Relaxed structures: amorphous Co73B16Hf6Si5

A learned potential made each cell by melting and quenching, and DFT then relaxed it at 0 K.

A cell of the glass, with its volume free (B16Co72Hf6Si5), relaxed in r2SCAN:
99
Lattice="10.1542 0 0 0 10.1542 0 0 0 10.1542" pbc="T T T"
Co 9.398 5.141 0.129
Co 6.453 1.847 0.208
Hf 5.371 6.805 0.448
Si 2.89 10.036 0.458
Si 8.619 3.017 0.668
Co 2.689 5.475 0.843
Co 7.147 4.831 0.91
Co 0.604 7.041 0.868
Hf 4.678 3.74 0.975
Co 8.15 7.135 0.993
Hf 0.479 1.201 1.172
Co 0.966 3.871 1.312
Co 6.72 9.057 1.347
Co 2.807 2.137 1.396
Co 8.149 0.877 1.598
B 2.743 7.248 1.75
Co 5.047 0.944 1.931
Co 4.163 8.635 1.928
Co 1.506 8.915 1.959
Si 9.267 8.955 2.059
Co 6.8 2.887 2.438
B 5.846 5.299 2.379
Co 9.539 5.641 2.437
Co 4.079 6.114 2.815
Co 6.243 7.303 2.869
Co 2.728 4.083 2.969
Co 2.934 0.377 3.063
Co 1.528 6.386 3.105
B 7.62 1.342 3.44
Hf 9.181 3.187 3.367
Co 9.702 0.53 3.53
Co 1.441 2.218 3.507
Co 7.436 5.147 3.489
Co 8.396 7.396 3.471
Co 7.403 9.556 3.646
Co 5.058 3.913 3.687
Co 5.112 9.433 3.884
Co 2.84 8.234 4.011
B 4.694 7.44 4.096
Co 0.34 8.504 4.082
Co 5.763 1.505 4.245
Co 0.905 4.594 4.403
Co 3.53 2.411 4.78
Co 9.314 5.959 4.942
B 6.409 7.993 4.856
Co 5.773 5.951 5.013
B 0.066 1.724 5.074
Co 1.672 0.358 5.18
Co 7.015 3.492 5.192
Co 8.132 1.144 5.361
Hf 3.263 5.387 5.373
Co 1.184 6.998 5.495
Co 8.471 8.517 5.531
B 9.783 10.097 5.468
Co 3.945 0.206 5.636
B 4.993 3.64 5.697
Co 1.506 2.986 5.924
Co 4.439 8.005 5.933
Co 9.319 3.401 5.996
B 2.503 8.608 5.981
Co 6.337 9.641 6.167
Co 5.485 1.851 6.541
Co 8.033 5.215 6.626
Co 0.588 5.237 6.842
Co 6.772 7.237 6.827
Co 0.671 8.943 6.751
Co 10.142 1.232 7.013
B 4.779 6.428 7.068
Co 3.625 3.283 7.217
Co 5.812 4.785 7.175
Si 2.365 1.385 7.329
Si 7.786 2.139 7.346
Co 9.243 7.259 7.39
Co 2.662 6.978 7.46
Co 8.519 9.725 7.532
B 4.761 10.08 7.532
B 2.308 4.655 7.665
Co 2.948 9.382 7.839
Co 6.428 0.577 8.339
B 9.317 5.39 8.308
Co 4.942 8.006 8.279
Co 5.513 2.992 8.646
Hf 0.332 3.202 8.622
Co 7.821 3.81 8.804
Co 3.971 5.379 8.752
Co 7.479 6.132 8.923
Co 0.919 8.143 8.852
Co 1.044 0.344 8.979
Co 7.198 8.393 9.005
Co 1.315 5.738 9.112
Co 3.861 1.42 9.191
Co 8.785 1.312 9.259
B 6.008 4.801 9.31
B 9.328 7.014 9.444
Co 2.655 3.478 9.517
Co 2.978 7.754 9.917
B 7.435 0.023 9.977
Co 9.297 9.153 9.988
Co 5.055 9.607 9.951

A cell of the glass, with its volume free (B16Co74Hf6Si5), relaxed in r2SCAN:
101
Lattice="10.2084 0 0 0 10.2084 0 0 0 10.2084" pbc="T T T"
B 7.285 3.597 0.047
Co 4.594 6.351 0.033
Co 2.785 8.047 0.09
Si 9.543 10.11 0.053
Co 8.36 1.805 0.389
Hf 4.295 3.371 0.36
Co 1.547 3.676 0.581
Co 9.35 4.013 0.824
Co 8.159 8.208 0.85
Co 0.993 6.1 0.972
Co 6.128 0.962 1.062
Co 0.471 1.552 1.181
Co 6.219 4.871 1.185
Co 6.046 7.227 1.642
Co 8.51 5.956 1.708
Co 2.716 1.546 1.776
Co 4.27 9.491 1.906
Co 7.049 3.016 2.091
B 4.618 5.557 2.095
Co 3.46 7.207 2.126
Hf 1.554 9.328 2.134
Co 6.742 9.326 2.218
Co 2.657 4.838 2.324
Co 9.79 7.644 2.411
Co 9.095 9.972 2.46
Co 4.847 1.654 2.718
Si 9.079 2.094 2.678
B 0.224 5.329 2.707
Co 0.894 3.276 2.794
Co 4.909 3.87 3.203
Co 1.545 6.823 3.362
Co 8.936 4.214 3.503
Co 7.275 1.007 3.589
Hf 6.73 5.607 3.641
Co 5.249 7.771 3.735
Co 3.037 0.418 3.939
Co 0.671 1.081 3.876
Co 2.894 2.808 3.933
Si 5.348 10.042 4.047
Co 3.119 8.417 4.363
Hf 7.782 8.409 4.448
Si 6.822 3.066 4.502
Co 9.52 6.296 4.456
Co 0.224 8.83 4.461
B 9.11 0.307 4.728
Co 1.25 4.674 4.721
Hf 3.676 5.641 4.744
B 1.032 2.67 5.046
Co 4.985 1.905 5.131
Co 8.948 2.394 5.139
B 9.649 4.37 5.425
B 2.04 1.239 5.523
Co 1.481 7.018 5.641
Co 5.884 6.662 5.831
Co 7.195 0.496 5.883
Co 7.799 4.685 5.873
Co 5.378 8.907 5.938
B 9.755 7.563 5.971
Co 5.307 4.082 6.11
Co 3.805 0.279 6.25
Co 2.906 3.03 6.212
Co 1.738 9.326 6.247
Co 0.185 0.97 6.37
Co 3.529 7.655 6.624
Co 9.038 9.259 6.551
Co 0.471 3.376 6.845
Co 6.964 2.513 6.928
Co 10.068 5.755 6.902
B 7.119 8.91 6.928
Co 7.968 6.956 6.968
B 9.025 2.306 7.135
Co 2.273 5.246 7.084
B 6.501 5.396 7.228
Co 4.565 5.799 7.712
Co 2.22 1.088 7.797
Co 4.549 2.062 7.784
B 9.761 7.725 7.82
B 4.015 3.994 7.855
Co 5.895 0.018 8.039
Co 5.669 7.828 8.049
Co 1.586 7.385 8.167
Co 0.448 9.628 8.222
Co 8.38 0.814 8.269
Co 3.513 9.326 8.323
Co 2.362 3.265 8.551
Co 8.525 3.606 8.623
Co 5.974 4.042 8.619
B 3.655 7.27 8.668
Co 8.11 8.66 8.763
Si 0.487 4.513 8.896
Co 0.232 1.97 8.97
Co 6.448 1.909 9.247
Co 9.519 6.335 9.283
Hf 7.1 6.172 9.482
Co 2.585 5.544 9.555
B 7.281 10.171 9.892
Co 4.144 0.649 9.99
B 2.243 1.912 9.993
Co 1.813 10.202 9.953
Co 5.654 8.876 10.125
Co 0.314 8.135 10.178

A cell of the glass, with its volume free (B16Co72Hf6Si5), relaxed in r2SCAN:
99
Lattice="10.1299 0 0 0 10.1299 0 0 0 10.1299" pbc="T T T"
Co 4.245 4.354 0.113
Co 7.032 4.067 0.301
Hf 8.124 6.575 0.329
Co 4.263 6.968 0.354
Co 0.314 5.108 0.493
Co 1.122 1.075 0.569
Co 9.498 2.867 0.566
Co 9.094 9.348 0.62
B 6.867 9.503 0.631
B 5.874 5.856 0.897
Co 7.699 1.292 1
B 2.312 4.602 0.962
B 3.15 0.289 1.205
Co 2.184 6.612 1.249
Co 3.47 2.389 1.646
Co 6.042 7.928 1.622
Si 5.845 2.479 1.691
Co 1.152 9.089 1.734
Co 5.424 0.276 1.84
Co 1.152 3.25 2.078
Co 9.836 7.34 2.064
Co 3.482 8.694 2.119
Co 5.466 4.534 2.253
Co 8.018 3.533 2.443
Co 9.662 1.311 2.502
Co 7.258 5.996 2.731
Co 1.918 0.884 2.818
Co 3.106 4.653 2.75
Co 9.781 5.164 2.902
Co 4.424 6.621 2.87
Hf 7.8 9.386 2.982
Co 4.166 0.761 3.713
Co 6.634 1.635 3.681
Si 5.077 8.768 3.709
B 6.517 3.774 3.809
Hf 1.793 6.9 3.786
Co 4.589 3.036 3.867
B 1.391 4.471 3.859
Co 0.116 9.301 3.883
Co 9.917 3.145 4.115
Co 2.262 2.734 4.244
Si 9.028 7.058 4.173
Co 2.409 9.334 4.391
B 0.758 1.081 4.495
B 7.92 2.921 4.488
Co 5.243 5.228 4.596
Co 6.671 7.387 4.595
Co 8.81 1.074 4.879
Co 7.881 4.931 4.87
Co 2.866 4.943 5.233
Co 6.392 10.049 5.216
Co 4.1 7.174 5.284
B 5.015 1.587 5.375
B 3.931 3.179 5.733
Co 8.603 9.104 5.75
Co 2.744 1.168 5.796
Co 6.121 3.362 5.881
Co 0.421 7.695 5.866
Co 4.253 9.517 5.883
Hf 0.296 5.037 6.008
Co 0.542 2.228 6.15
B 2.512 8.35 6.18
B 2.348 6.57 6.316
Co 8.438 6.739 6.346
Co 8.522 2.987 6.416
Co 0.861 9.945 6.351
Co 6.178 6.041 6.56
Co 6.897 1.37 6.949
Si 6.755 8.414 6.889
Co 2.354 3.361 7.058
Co 4.341 4.766 7.183
Co 4.405 1.893 7.319
Co 9.217 0.833 7.494
Co 7.795 4.688 7.768
Co 1.464 7.74 7.832
Co 2.871 9.828 7.814
Hf 4.193 7.55 7.902
Co 5.362 9.926 7.902
B 7.525 6.729 8.12
Co 8.912 8.37 8.132
Co 1.444 1.513 8.178
Co 0.093 3.556 8.267
Co 5.833 3.452 8.376
Co 9.641 6.069 8.401
B 3.65 3.19 8.688
Hf 2.144 5.442 8.733
Co 8.02 2.485 8.849
Co 0.576 9.689 8.938
Co 7.549 0.085 8.98
Co 5.838 5.731 8.983
Co 6.443 8.105 9.231
B 8.885 4.419 9.478
Co 3.398 1.191 9.551
Co 5.722 1.561 9.639
B 9.331 1.056 9.695
Co 1.951 3.142 9.811
Co 2.512 8.72 9.944
Si 0.493 7.493 9.964
Co 4.709 9.356 10.088

A cell of the glass, with its volume free (B16Co74Hf6Si5), relaxed in r2SCAN:
101
Lattice="10.2113 0 0 0 10.2113 0 0 0 10.2113" pbc="T T T"
Co 4.16 4.21 0.022
Co 0.316 7.398 0.032
B 6.039 0.187 0.071
Hf 2.144 0.608 0.106
Co 4.748 1.899 0.189
Co 0.134 4.85 0.417
Co 7.289 1.749 0.723
Co 2.636 8.057 0.746
Co 8.749 8.604 0.932
Si 6.231 3.6 1.138
B 4.641 0.175 1.196
Co 8.484 6.025 1.4
B 5.912 6.718 1.412
Co 9.309 0.872 1.62
Co 3.738 6.091 1.574
Co 4.83 8.392 1.568
Co 0.718 9.067 1.728
Co 2.178 4.429 1.772
Co 6.711 9.89 1.896
Si 0.523 2.813 1.98
Si 1.212 6.519 1.979
Co 2.994 2.238 2.119
Co 8.401 3.521 2.249
Co 3.094 9.958 2.323
Co 4.529 4.057 2.584
Co 7.121 7.742 2.622
Co 5.17 1.519 2.668
Co 6.618 5.248 2.74
Co 9.58 7.387 3.111
Co 2.784 7.839 3.123
Co 1.016 0.704 3.242
Co 0.058 4.905 3.247
Co 7.483 1.386 3.328
B 8.384 5.878 3.405
Co 4.958 6.779 3.377
Co 8.842 9.539 3.386
B 0.691 8.763 3.723
Co 4.934 9.157 3.842
Co 1.701 2.952 4.024
B 6.868 9.686 3.973
Co 6.402 3.211 4.128
Co 3.265 0.919 4.224
Hf 2.728 5.229 4.224
Hf 9.444 2.53 4.547
Co 4.076 2.932 4.528
Co 1.158 6.94 4.708
Co 8.087 4.654 4.88
B 9.432 6.2 4.856
Co 5.169 5.164 4.982
Co 2.046 9.316 5.039
Co 5.624 0.956 5.065
Hf 7.141 7.318 5.124
Si 10.075 0.006 5.2
Co 3.786 7.505 5.326
B 4.049 9.843 5.63
Co 9.657 8.122 5.739
Co 7.794 10.187 5.656
Co 0.426 4.735 5.761
Co 1.571 1.341 5.858
B 3.758 1.44 6.211
Co 7.325 2.302 6.229
Co 5.614 8.858 6.439
Co 5.055 3.056 6.543
Co 2.564 3.392 6.478
B 5.09 6.507 6.495
B 0.472 2.914 6.686
Co 6.611 4.727 6.689
Si 1.873 7.862 6.673
Co 2.484 5.717 6.948
Co 8.659 6.1 6.885
Co 9.395 1.26 7.011
Co 8.831 3.64 7.394
Co 0.674 9.678 7.361
Co 3.065 10.104 7.403
Hf 5.757 0.79 7.83
Co 3.89 7.636 7.781
Co 6.41 6.802 7.95
Hf 8.257 8.761 7.884
Co 4.576 5.092 8.043
Co 0.412 6.734 7.98
Co 1.229 1.757 8.193
Co 0.863 4.243 8.199
Co 3.648 2.26 8.343
B 7.581 5.122 8.412
B 5.624 8.559 8.371
B 2.837 4.18 8.454
Co 6.247 3.355 8.741
B 9.42 5.157 8.67
Co 8.071 1.572 8.764
Co 1.954 8.53 8.926
Co 8.421 6.673 9.428
Co 9.884 10.121 9.526
Co 2.353 5.896 9.55
Co 4.345 9.49 9.558
Co 4.593 6.977 9.832
Co 8.24 3.928 9.929
Co 9.978 2.332 10.051
Co 2.01 3.21 10.073
Co 6.369 5.524 10.143
Co 6.619 8.292 10.095
B 7.792 10.112 10.103
